Relaxed surfaces of InGa3N4 (Cm)

Miller indices refer to the conventional cell with roughly a = 12.2 Å, b = 3.3 Å, c = 5.7 Å, beta = 117.8°. A slab's termination, or an adsorbate's site, needn't be the most stable one. Unless it was free, the lattice is the bulk crystal's, which may come from another functional.

A (10-1) slab (18 Ga, 6 In and 24 N atoms), relaxed in r2SCAN with the first 16 atoms held:
48
Lattice="3.2661 0 0 0 10.6704 0 0 0 29.621" pbc="T T F"
N 0 6.082 12.851
Ga 0 2.585 12.97
Ga 0 8.009 12.959
N 0 0.629 13.068
N 1.633 3.165 13.897
In 1.633 5.293 13.895
N 1.633 8.638 13.93
Ga 1.633 10.648 13.928
N 1.633 0.732 15.691
Ga 1.633 2.659 15.8
Ga 1.633 7.906 15.81
N 1.633 5.95 15.909
N 0 8.485 16.737
In 0 10.613 16.736
N 0 3.288 16.77
Ga 0 5.298 16.768
N 0 6.268 7.073
N 0 0.581 7.358
Ga 0 2.37 7.664
Ga 0 7.979 7.658
In 1.633 5.383 7.982
Ga 1.633 0.015 8.156
N 1.633 3.237 8.213
N 1.633 8.726 8.361
N 1.633 0.802 9.996
Ga 1.633 2.719 10.188
N 1.633 5.954 10.158
Ga 1.633 7.896 10.218
Ga 0 5.353 11.046
In 0 10.665 11.027
N 0 3.342 11.104
N 0 8.526 11.081
N 0 6.058 18.549
Ga 0 2.558 18.637
Ga 0 7.995 18.65
N 0 0.595 18.776
N 1.633 3.123 19.519
In 1.633 5.245 19.562
N 1.633 8.61 19.591
Ga 1.633 10.596 19.612
N 1.633 0.715 21.444
Ga 1.633 2.65 21.467
Ga 1.633 7.924 21.562
N 1.633 5.967 21.656
N 0 3.307 22.212
Ga 0 5.128 22.183
In 0 10.471 22.344
N 0 8.443 22.381

A (11-1) slab (18 Ga, 6 In and 24 N atoms), relaxed in r2SCAN with the first 16 atoms held:
48
Lattice="6.2484 0 0 -2.8373 5.5951 0 0 0 29.5012" pbc="T T F"
N 3.519 1.659 12.834
In 1.708 2.776 12.833
Ga 3.381 5.56 12.849
N -1.157 4.504 12.85
N 1.937 4.654 13.728
N 0.233 1.634 13.837
Ga 4.861 2.732 13.788
Ga 0.247 5.584 13.782
N 2.534 0.296 15.682
Ga 0.824 1.351 15.681
N 4.372 3.045 15.665
In 2.561 4.162 15.665
N 5.628 0.445 16.56
Ga 3.938 1.375 16.614
Ga -0.534 4.118 16.619
N 1.086 3.02 16.668
N -1.024 4.483 7.247
In -2.754 5.528 7.161
N 3.35 1.757 7.387
Ga 1.809 2.738 7.511
N 0.2 1.863 7.943
Ga 4.77 2.836 8.076
Ga 0.274 5.582 8.103
N 1.926 4.519 8.151
N 2.655 0.267 10.043
In 0.839 1.36 9.978
Ga 2.563 4.179 10.046
N 4.255 3.122 10.056
N 1.092 3.247 10.859
N 5.615 0.258 11.004
Ga 3.986 1.359 10.952
Ga -0.602 4.197 10.952
N 3.384 1.694 18.502
Ga 1.657 2.748 18.536
N -1.05 4.446 18.475
In 3.39 5.582 18.543
Ga 4.808 2.763 19.37
Ga 0.314 5.509 19.362
N 0.247 1.846 19.471
N 1.918 4.407 19.51
N 2.608 0.248 21.253
N 4.211 3.116 21.32
In 0.846 1.384 21.541
Ga 2.483 4.155 21.461
Ga 4.101 1.26 21.888
Ga -0.441 4.061 21.917
N 5.545 0.244 22.277
N 1.111 3.246 22.392

A (010) slab (33 Ga, 11 In and 44 N atoms), relaxed in r2SCAN with the first 24 atoms held:
88
Lattice="5.6809 0 0 0.055 10.6702 0 0 0 30.6707" pbc="T T F"
N 5.69 2.126 13.702
Ga 1.915 2.623 13.702
N 1.816 4.55 13.702
Ga 0.056 5.313 13.702
N 0.069 7.323 13.702
Ga 1.953 8.046 13.702
N 2.062 10.001 13.702
In 5.732 10.669 13.702
N 2.882 1.988 15.335
Ga 4.766 2.711 15.335
N 4.875 4.666 15.335
In 2.864 5.334 15.335
N 2.877 7.461 15.335
Ga 4.783 7.958 15.335
N 4.684 9.885 15.335
Ga 2.924 10.648 15.335
N 5.69 2.126 16.968
Ga 1.915 2.623 16.968
N 1.816 4.55 16.968
Ga 0.056 5.313 16.968
N 0.069 7.323 16.968
Ga 1.953 8.046 16.968
N 2.062 10.001 16.968
In 5.732 10.669 16.968
N 1.866 4.543 6.98
In 0.08 0.055 7.107
N 5.653 2.091 7.222
N 2.035 9.906 7.163
N 0.13 7.244 7.348
Ga 0.278 5.401 7.413
Ga 1.683 2.77 7.454
Ga 1.764 8.125 7.515
In 2.915 5.306 8.649
N 4.674 9.888 8.679
Ga 2.898 10.63 8.736
N 2.852 1.972 8.809
Ga 4.728 2.662 8.795
N 4.892 4.619 8.812
Ga 4.776 7.955 8.814
N 2.914 7.417 8.878
N 1.844 4.558 10.364
N 2.065 9.991 10.427
In 5.721 10.647 10.376
N 5.672 2.107 10.456
Ga 1.89 2.623 10.468
Ga 0.071 5.314 10.454
N 0.07 7.328 10.481
Ga 1.955 8.03 10.497
In 2.862 5.316 12.037
N 4.688 9.893 12.044
N 2.875 1.989 12.074
Ga 4.763 2.7 12.074
N 4.879 4.658 12.07
N 2.888 7.446 12.099
Ga 4.784 7.96 12.085
Ga 2.919 10.647 12.059
N 2.875 1.989 18.597
Ga 4.763 2.7 18.597
N 4.879 4.658 18.601
In 2.862 5.316 18.634
N 2.888 7.446 18.572
Ga 4.784 7.96 18.586
N 4.688 9.893 18.627
Ga 2.919 10.647 18.612
N 5.672 2.107 20.214
Ga 1.89 2.623 20.202
Ga 0.071 5.314 20.217
N 0.07 7.328 20.19
Ga 1.955 8.03 20.174
N 2.065 9.991 20.243
N 1.844 4.558 20.307
In 5.721 10.647 20.295
N 2.914 7.417 21.793
N 2.852 1.972 21.862
Ga 4.728 2.662 21.876
N 4.892 4.619 21.858
Ga 4.776 7.955 21.856
Ga 2.898 10.63 21.934
In 2.915 5.306 22.021
N 4.674 9.888 21.991
Ga 1.683 2.77 23.216
Ga 1.764 8.125 23.156
Ga 0.278 5.401 23.258
N 0.13 7.244 23.323
N 5.653 2.091 23.449
N 2.035 9.906 23.508
In 0.08 0.055 23.564
N 1.866 4.543 23.691

A (31-3) slab (33 Ga, 11 In and 44 N atoms), relaxed in r2SCAN with the first 26 atoms held:
88
Lattice="7.7703 0 0 0.4641 7.7766 0 0 0 30.9101" pbc="T T F"
N 4.992 5.594 12.273
N 2.933 3.801 13.723
N 3.519 0.348 13.809
Ga 5.284 1.211 13.826
In 2.062 1.899 13.807
N 7.529 4.326 13.837
Ga 1.574 5.167 13.817
Ga 6.154 5.791 13.835
N 7.052 7.529 13.911
N 5.578 2.283 15.447
In 4.122 3.834 15.445
N 4.993 5.735 15.361
N 0.876 1.687 15.549
Ga 7.343 3.146 15.464
N 1.818 6.26 15.475
Ga 3.634 7.102 15.455
Ga 8.213 7.726 15.473
N 7.052 7.67 16.999
N 3.413 0.419 17.113
Ga 5.229 1.26 17.093
Ga 2.038 1.884 17.112
N 7.637 4.218 17.085
Ga 1.632 5.081 17.102
In 6.181 5.769 17.084
N 2.936 3.621 17.187
N 0.877 1.828 18.637
N 2.808 3.913 7.008
In 2.138 1.969 7.201
N 3.507 0.449 7.33
N 7.15 7.609 7.304
N 7.484 4.421 7.468
Ga 6.407 5.913 7.521
Ga 5.265 0.977 7.596
Ga 1.466 5.032 7.573
In 4.089 3.875 8.7
N 4.962 5.785 8.747
Ga 0.011 0.024 8.888
N 0.89 1.751 8.94
N 5.557 2.343 8.924
Ga 7.321 3.176 8.936
Ga 3.603 7.164 8.885
N 1.822 6.327 8.98
N 7.038 7.711 10.424
Ga 2.055 1.939 10.532
In 6.156 5.796 10.522
N 3.407 0.453 10.588
Ga 5.207 1.307 10.584
N 2.972 3.674 10.573
N 7.632 4.258 10.577
Ga 1.636 5.106 10.597
N 0.885 1.865 12.064
N 5.471 2.396 12.216
Ga 7.289 3.231 12.192
Ga 4.09 3.859 12.175
N 1.923 6.195 12.188
Ga 3.687 7.057 12.193
In 8.23 7.743 12.151
N 5.473 2.36 18.733
Ga 7.288 3.2 18.723
N 1.923 6.158 18.711
Ga 3.69 7.016 18.724
In 8.227 7.705 18.743
Ga 4.096 3.825 18.765
N 5 5.56 18.846
N 3.51 0.305 20.322
Ga 5.271 1.177 20.321
N 2.964 3.776 20.319
Ga 1.578 5.125 20.329
In 2.067 1.874 20.359
N 7.534 4.295 20.362
Ga 6.16 5.76 20.418
N 7.053 7.504 20.506
N 5.575 2.272 21.933
Ga 7.309 3.124 22.019
N 5.025 5.73 22.01
N 1.812 6.25 22.006
Ga 3.628 7.065 21.996
N 0.846 1.667 22.121
In 4.144 3.834 22.103
Ga 8.214 7.709 22.125
Ga 5.224 0.998 23.323
Ga 1.517 4.844 23.335
Ga 2.228 1.899 23.437
N 3.435 0.499 23.472
N 7.571 4.186 23.592
N 2.836 3.63 23.749
In 6.353 5.821 23.67
N 7.14 7.722 23.736
